Relaxed structures from a DFT study of F at the Σ3 (112)[1-10] symmetric tilt grain boundary in fcc Ir

They can include metastable forms and reference structures, such as a clean host or a free molecule. Learned potentials proposed many of the starting structures, and made any amorphous part.

A slab (1 F and 128 Ir atoms), relaxed in r2SCAN with the first 16 atoms held:
129
Lattice="5.4376 6.6597 0 -5.4376 6.6597 0 0 0 37.24" pbc="T T F"
Ir -2.042 2.775 17.245
Ir 0.677 2.776 17.245
Ir -2.042 9.435 17.245
Ir 0.677 9.435 17.245
Ir -3.402 4.942 18.081
Ir -0.683 4.942 18.081
Ir 2.036 4.942 18.081
Ir -0.683 11.602 18.081
Ir -0.683 1.612 19.157
Ir -3.402 8.273 19.157
Ir -0.683 8.272 19.157
Ir 2.036 8.272 19.157
Ir -4.761 6.105 19.993
Ir -2.042 6.105 19.993
Ir 0.677 6.106 19.993
Ir 3.396 6.105 19.993
F 2.032 4.791 4.899
Ir -2.068 5.097 6.491
Ir 0.627 5.079 6.455
Ir 3.439 5.077 6.456
Ir 0.697 11.757 6.491
Ir -3.404 7.235 7.218
Ir -0.685 7.223 7.214
Ir 2.033 7.248 7.22
Ir 4.751 7.222 7.213
Ir -2.046 2.763 7.84
Ir 0.671 2.761 7.848
Ir -2.042 9.421 7.848
Ir 0.675 9.421 7.84
Ir -3.405 4.986 8.717
Ir -0.661 4.982 8.68
Ir 2.033 4.982 8.723
Ir -0.711 11.641 8.682
Ir -4.765 7.24 9.529
Ir -2.045 7.239 9.53
Ir 0.675 7.241 9.525
Ir 3.391 7.241 9.525
Ir -0.693 2.794 10.236
Ir 2.033 2.783 10.236
Ir -0.678 9.453 10.236
Ir 2.034 9.452 10.236
Ir 0.671 4.993 11.033
Ir 3.398 4.992 11.033
Ir -2.053 4.995 11.058
Ir 0.684 11.655 11.057
Ir -3.403 7.214 11.853
Ir -0.684 7.21 11.852
Ir 2.034 7.21 11.852
Ir 4.753 7.21 11.852
Ir -2.042 2.787 12.586
Ir 0.674 2.788 12.586
Ir -2.042 9.448 12.586
Ir 0.676 9.447 12.586
Ir -3.404 5.008 13.416
Ir -0.68 5.007 13.405
Ir 2.034 5.005 13.403
Ir -0.689 11.667 13.405
Ir -4.763 7.216 14.218
Ir -2.041 7.216 14.217
Ir 0.677 7.215 14.217
Ir 3.394 7.215 14.216
Ir -0.684 2.772 14.918
Ir 2.035 2.772 14.918
Ir -0.683 9.432 14.918
Ir 2.035 9.429 14.92
Ir -2.045 5.004 15.78
Ir 0.677 5.002 15.78
Ir 3.396 5.002 15.78
Ir 0.681 11.664 15.781
Ir -3.402 7.198 16.609
Ir -0.683 7.197 16.61
Ir 2.036 7.196 16.607
Ir 4.754 7.196 16.61
Ir -0.683 3.867 20.629
Ir 2.036 3.867 20.628
Ir -0.683 10.527 20.629
Ir 2.036 10.527 20.628
Ir 0.677 1.674 21.456
Ir -2.042 8.333 21.456
Ir 0.677 8.334 21.456
Ir 3.396 8.334 21.456
Ir -3.402 6.102 22.32
Ir -0.683 6.102 22.32
Ir 2.035 6.102 22.32
Ir 4.754 6.102 22.32
Ir -2.042 3.886 23.021
Ir 0.676 3.886 23.021
Ir -2.042 10.546 23.021
Ir 0.676 10.546 23.021
Ir -0.685 1.677 23.829
Ir -3.404 8.337 23.828
Ir -0.685 8.337 23.829
Ir 2.034 8.337 23.828
Ir -4.762 6.118 24.653
Ir -2.043 6.118 24.653
Ir 0.676 6.119 24.653
Ir 3.395 6.119 24.653
Ir -0.684 3.882 25.384
Ir 2.034 3.882 25.384
Ir -0.684 10.542 25.383
Ir 2.035 10.542 25.384
Ir 0.675 1.663 26.196
Ir -2.044 8.323 26.196
Ir 0.675 8.323 26.196
Ir 3.394 8.323 26.196
Ir -3.404 6.118 27.006
Ir -0.685 6.118 27.006
Ir 2.034 6.118 27.006
Ir 4.752 6.118 27.006
Ir -2.045 3.913 27.709
Ir 0.674 3.913 27.709
Ir -2.045 10.573 27.709
Ir 0.674 10.573 27.709
Ir -0.686 1.656 28.522
Ir -3.405 8.316 28.522
Ir -0.686 8.316 28.522
Ir 2.033 8.316 28.522
Ir -4.763 6.099 29.401
Ir -2.045 6.099 29.401
Ir 0.674 6.099 29.401
Ir 3.393 6.099 29.401
Ir -0.685 3.9 30.026
Ir 2.034 3.9 30.026
Ir -0.685 10.56 30.026
Ir 2.033 10.56 30.026
Ir 0.674 1.77 30.742
Ir -2.044 8.43 30.742
Ir 0.674 8.43 30.742
Ir 3.393 8.43 30.742

A slab (1 F and 128 Ir atoms), relaxed in r2SCAN with the first 16 atoms held:
129
Lattice="5.4376 6.6597 0 -5.4376 6.6597 0 0 0 37.24" pbc="T T F"
Ir -2.042 2.775 17.245
Ir 0.677 2.776 17.245
Ir -2.042 9.435 17.245
Ir 0.677 9.435 17.245
Ir -3.402 4.942 18.081
Ir -0.683 4.942 18.081
Ir 2.036 4.942 18.081
Ir -0.683 11.602 18.081
Ir -0.683 1.612 19.157
Ir -3.402 8.273 19.157
Ir -0.683 8.272 19.157
Ir 2.036 8.272 19.157
Ir -4.761 6.105 19.993
Ir -2.042 6.105 19.993
Ir 0.677 6.106 19.993
Ir 3.396 6.105 19.993
F 0.675 11.412 4.547
Ir 0.673 11.731 6.429
Ir -1.991 5.092 6.499
Ir 0.674 5.1 6.499
Ir 3.339 5.092 6.499
Ir -3.401 7.221 7.211
Ir -0.678 7.238 7.219
Ir 2.026 7.238 7.219
Ir 4.749 7.222 7.212
Ir -2.037 2.755 7.839
Ir 0.674 2.766 7.836
Ir -2.052 9.415 7.838
Ir 0.675 9.431 7.85
Ir -3.427 4.983 8.685
Ir -0.703 4.986 8.719
Ir 2.05 4.987 8.72
Ir -0.664 11.642 8.685
Ir -4.764 7.239 9.526
Ir -2.047 7.238 9.53
Ir 3.394 7.238 9.53
Ir 0.674 7.251 9.528
Ir -0.682 2.788 10.236
Ir 2.031 2.788 10.235
Ir -0.691 9.454 10.234
Ir 2.039 9.454 10.234
Ir 0.675 4.995 11.035
Ir 0.675 11.653 11.042
Ir -2.039 4.994 11.052
Ir 3.388 4.994 11.052
Ir -3.403 7.211 11.853
Ir -0.683 7.213 11.852
Ir 2.033 7.213 11.852
Ir 4.753 7.21 11.853
Ir -2.043 2.788 12.586
Ir 0.675 2.789 12.585
Ir -2.043 9.448 12.586
Ir 0.676 9.448 12.585
Ir -3.406 5.006 13.408
Ir -0.687 5.009 13.411
Ir 2.037 5.009 13.411
Ir -0.682 11.666 13.408
Ir -4.761 7.215 14.216
Ir -2.043 7.217 14.217
Ir 0.676 7.216 14.217
Ir 3.396 7.216 14.217
Ir -0.682 2.772 14.918
Ir 2.034 2.772 14.918
Ir -0.684 9.432 14.918
Ir 2.036 9.431 14.918
Ir -2.043 5.003 15.782
Ir 0.677 5.003 15.777
Ir 3.397 5.003 15.782
Ir 0.677 11.664 15.783
Ir -3.402 7.197 16.61
Ir -0.683 7.197 16.609
Ir 2.036 7.197 16.609
Ir 4.755 7.197 16.61
Ir -0.683 3.867 20.629
Ir 2.036 3.867 20.629
Ir -0.683 10.527 20.628
Ir 2.036 10.527 20.628
Ir 0.677 1.674 21.456
Ir -2.042 8.334 21.456
Ir 0.677 8.334 21.456
Ir 3.396 8.334 21.456
Ir -3.402 6.102 22.32
Ir -0.684 6.102 22.32
Ir 2.035 6.102 22.32
Ir 4.754 6.102 22.32
Ir -2.042 3.886 23.021
Ir 0.676 3.886 23.021
Ir -2.042 10.545 23.021
Ir 0.676 10.546 23.021
Ir -0.685 1.677 23.829
Ir -3.404 8.337 23.829
Ir -0.685 8.337 23.828
Ir 2.034 8.337 23.828
Ir -4.762 6.118 24.653
Ir -2.043 6.118 24.652
Ir 0.676 6.118 24.653
Ir 3.395 6.118 24.652
Ir -0.684 3.882 25.383
Ir 2.034 3.882 25.384
Ir -0.684 10.542 25.384
Ir 2.034 10.542 25.384
Ir 0.675 1.663 26.196
Ir -2.044 8.322 26.196
Ir 0.675 8.322 26.196
Ir 3.394 8.322 26.196
Ir -3.404 6.117 27.005
Ir -0.685 6.117 27.005
Ir 2.034 6.117 27.005
Ir 4.752 6.117 27.006
Ir -2.045 3.913 27.709
Ir 0.673 3.913 27.709
Ir -2.045 10.573 27.709
Ir 0.674 10.573 27.709
Ir -0.686 1.655 28.522
Ir -3.405 8.315 28.522
Ir -0.686 8.315 28.522
Ir 2.032 8.315 28.522
Ir -4.763 6.099 29.401
Ir -2.045 6.099 29.401
Ir 0.674 6.099 29.401
Ir 3.393 6.099 29.401
Ir -0.685 3.899 30.027
Ir 2.033 3.899 30.027
Ir -0.685 10.559 30.027
Ir 2.033 10.559 30.027
Ir 0.674 1.769 30.743
Ir -2.045 8.429 30.743
Ir 0.674 8.429 30.743
Ir 3.393 8.429 30.742

A slab (1 F and 127 Ir atoms), relaxed in r2SCAN with the first 16 atoms held:
128
Lattice="5.4376 6.6597 0 -5.4376 6.6597 0 0 0 37.24" pbc="T T F"
Ir -2.042 2.775 17.245
Ir 0.677 2.776 17.245
Ir -2.042 9.435 17.245
Ir 0.677 9.435 17.245
Ir -3.402 4.942 18.081
Ir -0.683 4.942 18.081
Ir 2.036 4.942 18.081
Ir -0.683 11.602 18.081
Ir -0.683 1.612 19.157
Ir -3.402 8.273 19.157
Ir -0.683 8.272 19.157
Ir 2.036 8.272 19.157
Ir -4.761 6.105 19.993
Ir -2.042 6.105 19.993
Ir 0.677 6.106 19.993
Ir 3.396 6.105 19.993
Ir -2.044 5.099 6.495
Ir 0.674 5.099 6.495
Ir 3.393 5.099 6.495
Ir 0.674 11.759 6.495
Ir -3.404 7.229 7.211
Ir -0.685 7.229 7.211
Ir 2.034 7.229 7.211
Ir 4.753 7.229 7.211
Ir -2.044 2.769 7.836
Ir 0.674 2.769 7.836
Ir -2.044 9.429 7.836
Ir 0.674 9.428 7.836
Ir -3.405 4.985 8.716
Ir -0.686 4.985 8.716
Ir 2.033 4.985 8.716
Ir -0.686 11.645 8.716
Ir -4.764 7.243 9.529
Ir -2.045 7.242 9.528
Ir 0.674 7.243 9.529
Ir 3.393 7.242 9.529
Ir -0.685 2.787 10.232
Ir 2.034 2.787 10.232
Ir -0.685 9.447 10.232
Ir 2.034 9.447 10.232
Ir -2.044 4.992 11.042
Ir 0.675 4.992 11.042
Ir 3.394 4.992 11.042
Ir 0.675 11.652 11.042
Ir -3.403 7.212 11.854
Ir -0.684 7.212 11.854
Ir 2.035 7.212 11.854
Ir 4.753 7.212 11.854
Ir -2.043 2.788 12.585
Ir 0.676 2.788 12.585
Ir -2.043 9.448 12.585
Ir 0.676 9.448 12.585
Ir -3.403 5.007 13.41
Ir -0.685 5.007 13.409
Ir 2.034 5.007 13.409
Ir -0.685 11.666 13.409
Ir -4.761 7.215 14.217
Ir -2.042 7.215 14.217
Ir 0.677 7.215 14.216
Ir 3.395 7.215 14.217
Ir -0.683 2.772 14.917
Ir 2.036 2.772 14.917
Ir -0.684 9.431 14.917
Ir 2.036 9.431 14.918
Ir -2.042 5.004 15.782
Ir 0.677 5.003 15.782
Ir 3.396 5.003 15.782
Ir 0.677 11.663 15.782
Ir -3.402 7.196 16.61
Ir -0.683 7.197 16.61
Ir 2.036 7.197 16.608
Ir 4.755 7.197 16.609
Ir -0.682 3.867 20.629
Ir 2.039 3.868 20.629
Ir -0.684 10.526 20.628
Ir 2.036 10.527 20.629
Ir 0.678 1.673 21.457
Ir -2.041 8.333 21.458
Ir 0.681 8.332 21.462
Ir 3.396 8.334 21.466
Ir -3.402 6.101 22.319
Ir -0.684 6.102 22.318
Ir 2.036 6.103 22.316
Ir 4.751 6.103 22.318
Ir -2.043 3.886 23.019
Ir 0.676 3.888 23.02
Ir -2.043 10.542 23.018
Ir 0.675 10.548 23.02
Ir -0.675 1.677 23.837
Ir -3.401 8.336 23.835
Ir -0.692 8.336 23.833
Ir 2.026 8.338 23.844
Ir -4.764 6.117 24.649
Ir 0.675 6.115 24.649
Ir 3.395 6.114 24.646
Ir -2.042 6.12 24.652
Ir -0.68 3.882 25.38
Ir 2.037 3.877 25.387
Ir -0.687 10.539 25.389
Ir 2.027 10.549 25.385
Ir 0.668 1.662 26.194
Ir -2.049 8.326 26.216
Ir 0.67 8.324 26.199
Ir 3.378 8.341 26.185
Ir -3.404 6.126 26.987
Ir -0.678 6.124 26.992
Ir 2.039 6.12 26.989
Ir 4.744 6.129 26.994
Ir -2.038 3.908 27.699
Ir 0.686 3.905 27.7
Ir -2.042 10.546 27.741
Ir 0.669 10.575 27.712
Ir -0.655 1.66 28.531
Ir 2.042 8.323 28.505
Ir -3.395 8.307 28.608
Ir -0.719 8.306 28.588
Ir -2.037 6.072 29.299
Ir -4.747 6.117 29.362
Ir 0.663 6.121 29.391
Ir 3.394 6.078 29.402
Ir -0.659 3.9 30.013
Ir 2.031 3.933 29.991
Ir -0.669 10.559 29.999
Ir 2.031 10.586 30.012
Ir 0.777 8.427 30.726
Ir 3.38 8.453 30.733
Ir 0.614 1.761 30.808
F 1.096 1.356 32.59

A slab (1 F and 127 Ir atoms), relaxed in r2SCAN with the first 16 atoms held:
128
Lattice="5.4376 6.6597 0 -5.4376 6.6597 0 0 0 37.24" pbc="T T F"
Ir -2.042 2.775 17.245
Ir 0.677 2.776 17.245
Ir -2.042 9.435 17.245
Ir 0.677 9.435 17.245
Ir -3.402 4.942 18.081
Ir -0.683 4.942 18.081
Ir 2.036 4.942 18.081
Ir -0.683 11.602 18.081
Ir -0.683 1.612 19.157
Ir -3.402 8.273 19.157
Ir -0.683 8.272 19.157
Ir 2.036 8.272 19.157
Ir -4.761 6.105 19.993
Ir -2.042 6.105 19.993
Ir 0.677 6.106 19.993
Ir 3.396 6.105 19.993
Ir -2.045 5.1 6.496
Ir 0.674 5.1 6.496
Ir 3.393 5.1 6.496
Ir 0.674 11.76 6.496
Ir -3.404 7.231 7.212
Ir -0.685 7.231 7.212
Ir 2.034 7.231 7.212
Ir 4.752 7.231 7.212
Ir -2.045 2.77 7.837
Ir 0.674 2.77 7.837
Ir -2.045 9.43 7.837
Ir 0.674 9.43 7.837
Ir -3.405 4.986 8.717
Ir -0.686 4.986 8.717
Ir 2.032 4.987 8.717
Ir -0.686 11.646 8.717
Ir -4.764 7.244 9.53
Ir -2.045 7.244 9.529
Ir 0.674 7.244 9.529
Ir 3.392 7.244 9.53
Ir -0.685 2.788 10.233
Ir 2.034 2.789 10.233
Ir -0.685 9.448 10.233
Ir 2.034 9.448 10.233
Ir -2.044 4.994 11.043
Ir 0.675 4.994 11.043
Ir 3.394 4.994 11.043
Ir 0.675 11.653 11.043
Ir -3.403 7.213 11.855
Ir -0.685 7.213 11.855
Ir 2.034 7.213 11.855
Ir 4.753 7.213 11.855
Ir -2.043 2.789 12.586
Ir 0.676 2.789 12.586
Ir -2.043 9.449 12.586
Ir 0.676 9.449 12.586
Ir -3.404 5.008 13.41
Ir -0.685 5.008 13.41
Ir 2.034 5.008 13.41
Ir -0.685 11.667 13.41
Ir -4.761 7.216 14.217
Ir -2.042 7.216 14.217
Ir 0.676 7.216 14.217
Ir 3.395 7.216 14.217
Ir -0.683 2.773 14.918
Ir 2.035 2.773 14.918
Ir -0.683 9.432 14.918
Ir 2.035 9.432 14.918
Ir -2.042 5.004 15.782
Ir 0.677 5.004 15.782
Ir 3.396 5.004 15.783
Ir 0.677 11.664 15.783
Ir -3.402 7.197 16.61
Ir -0.683 7.197 16.61
Ir 2.036 7.197 16.61
Ir 4.755 7.197 16.61
Ir -0.684 3.868 20.629
Ir 2.037 3.868 20.627
Ir -0.683 10.528 20.626
Ir 2.037 10.528 20.629
Ir 0.675 1.676 21.454
Ir -2.042 8.331 21.456
Ir 0.68 8.336 21.454
Ir 3.396 8.33 21.454
Ir -3.405 6.104 22.329
Ir -0.68 6.105 22.329
Ir 2.036 6.101 22.319
Ir 4.753 6.101 22.318
Ir -2.043 3.882 23.02
Ir 0.674 3.886 23.017
Ir -2.042 10.547 23.019
Ir 0.678 10.546 23.018
Ir -0.689 1.673 23.831
Ir -3.406 8.343 23.821
Ir -0.683 8.343 23.822
Ir 2.038 8.332 23.831
Ir -4.762 6.121 24.645
Ir 0.676 6.121 24.646
Ir -2.043 6.132 24.656
Ir 3.395 6.115 24.661
Ir -0.684 3.884 25.381
Ir 2.037 3.888 25.38
Ir -0.687 10.548 25.38
Ir 2.035 10.544 25.381
Ir 0.674 1.668 26.189
Ir -2.044 8.336 26.202
Ir 0.676 8.327 26.19
Ir 3.394 8.311 26.211
Ir -3.403 6.124 26.989
Ir -0.685 6.123 26.989
Ir 2.044 6.119 27.039
Ir 4.743 6.119 27.037
Ir -2.045 3.913 27.698
Ir 0.681 3.923 27.703
Ir -2.044 10.613 27.72
Ir 0.667 10.583 27.704
Ir -3.412 8.317 28.494
Ir -0.678 8.316 28.493
Ir -0.72 1.613 28.553
Ir 2.069 8.275 28.553
Ir -4.758 6.099 29.373
Ir -2.044 6.089 29.398
Ir 0.67 6.097 29.373
Ir -0.668 3.883 30.016
Ir 2.03 3.919 29.984
Ir 2.015 10.543 30.016
Ir -0.682 10.578 29.984
Ir 0.732 1.776 30.7
Ir 0.614 8.436 30.7
Ir -2.045 8.459 30.712
Ir 3.392 8.482 30.774
F 3.389 7.738 32.522

A slab (1 F and 127 Ir atoms), relaxed in r2SCAN with the first 16 atoms held:
128
Lattice="5.4376 6.6597 0 -5.4376 6.6597 0 0 0 37.24" pbc="T T F"
Ir -2.042 2.775 17.245
Ir 0.677 2.776 17.245
Ir -2.042 9.435 17.245
Ir 0.677 9.435 17.245
Ir -3.402 4.942 18.081
Ir -0.683 4.942 18.081
Ir 2.036 4.942 18.081
Ir -0.683 11.602 18.081
Ir -0.683 1.612 19.157
Ir -3.402 8.273 19.157
Ir -0.683 8.272 19.157
Ir 2.036 8.272 19.157
Ir -4.761 6.105 19.993
Ir -2.042 6.105 19.993
Ir 0.677 6.106 19.993
Ir 3.396 6.105 19.993
F 3.391 4.754 4.546
Ir 3.392 5.071 6.429
Ir -2.045 5.1 6.5
Ir 0.62 5.092 6.499
Ir 0.728 11.751 6.499
Ir -3.396 7.238 7.22
Ir -0.693 7.238 7.22
Ir 2.03 7.221 7.212
Ir 4.756 7.221 7.212
Ir -2.045 2.765 7.836
Ir 0.666 2.754 7.839
Ir 0.681 9.414 7.839
Ir -2.044 9.431 7.85
Ir -3.422 4.986 8.719
Ir -0.669 4.986 8.72
Ir 2.054 4.982 8.685
Ir -0.708 11.643 8.686
Ir -4.766 7.238 9.53
Ir 0.675 7.238 9.53
Ir 3.393 7.239 9.526
Ir -2.045 7.25 9.528
Ir -0.688 2.788 10.235
Ir 2.027 2.794 10.234
Ir 2.037 9.447 10.236
Ir -0.679 9.454 10.234
Ir -2.044 4.994 11.035
Ir 3.394 4.993 11.042
Ir 0.669 4.994 11.052
Ir 0.68 11.654 11.052
Ir -3.402 7.213 11.852
Ir -0.686 7.213 11.852
Ir 2.034 7.21 11.853
Ir 4.754 7.21 11.853
Ir -2.043 2.789 12.586
Ir 0.676 2.788 12.586
Ir -2.043 9.448 12.585
Ir 0.676 9.447 12.586
Ir -3.406 5.008 13.411
Ir -0.682 5.008 13.411
Ir 2.037 5.006 13.408
Ir -0.687 11.666 13.408
Ir -4.762 7.217 14.217
Ir -2.042 7.216 14.217
Ir 0.677 7.217 14.217
Ir 3.395 7.215 14.216
Ir -0.685 2.772 14.919
Ir 2.035 2.772 14.918
Ir -0.683 9.432 14.918
Ir 2.036 9.432 14.919
Ir -2.042 5.003 15.777
Ir 0.678 5.003 15.782
Ir 3.396 5.004 15.783
Ir 0.676 11.663 15.782
Ir -3.402 7.197 16.61
Ir -0.683 7.197 16.61
Ir 2.036 7.197 16.61
Ir 4.755 7.197 16.61
Ir -0.684 3.868 20.63
Ir 2.037 3.868 20.626
Ir -0.684 10.528 20.626
Ir 2.037 10.528 20.63
Ir 0.676 1.676 21.452
Ir -2.042 8.332 21.455
Ir 0.678 8.336 21.452
Ir 3.396 8.33 21.455
Ir -3.406 6.104 22.329
Ir -0.68 6.104 22.329
Ir 2.037 6.101 22.319
Ir 4.753 6.101 22.318
Ir -2.042 3.883 23.021
Ir 0.675 3.885 23.018
Ir -2.043 10.548 23.024
Ir 0.677 10.544 23.019
Ir -0.686 1.673 23.828
Ir -3.402 8.341 23.821
Ir -0.686 8.341 23.822
Ir 2.035 8.333 23.828
Ir -4.761 6.121 24.645
Ir 0.675 6.12 24.646
Ir -2.043 6.13 24.657
Ir 3.395 6.115 24.66
Ir -0.685 3.884 25.38
Ir 2.037 3.888 25.381
Ir -0.687 10.548 25.38
Ir 2.036 10.544 25.38
Ir 0.675 1.666 26.188
Ir -2.044 8.334 26.199
Ir 0.675 8.326 26.189
Ir 3.394 8.312 26.208
Ir -3.406 6.123 26.996
Ir -0.682 6.123 26.996
Ir 2.046 6.116 27.036
Ir 4.741 6.115 27.035
Ir -2.045 3.914 27.701
Ir 0.682 3.925 27.703
Ir -2.044 10.614 27.731
Ir 0.665 10.586 27.703
Ir -0.702 1.619 28.52
Ir -3.404 8.318 28.499
Ir -0.688 8.316 28.499
Ir 2.049 8.28 28.52
Ir -4.765 6.103 29.381
Ir -2.044 6.092 29.406
Ir 0.676 6.102 29.381
Ir -0.676 3.897 30.024
Ir 2.021 3.893 29.998
Ir -0.673 10.552 29.998
Ir 2.024 10.557 30.024
Ir 0.662 1.776 30.703
Ir -2.045 8.444 30.717
Ir 0.684 8.436 30.703
Ir 3.392 8.458 30.702
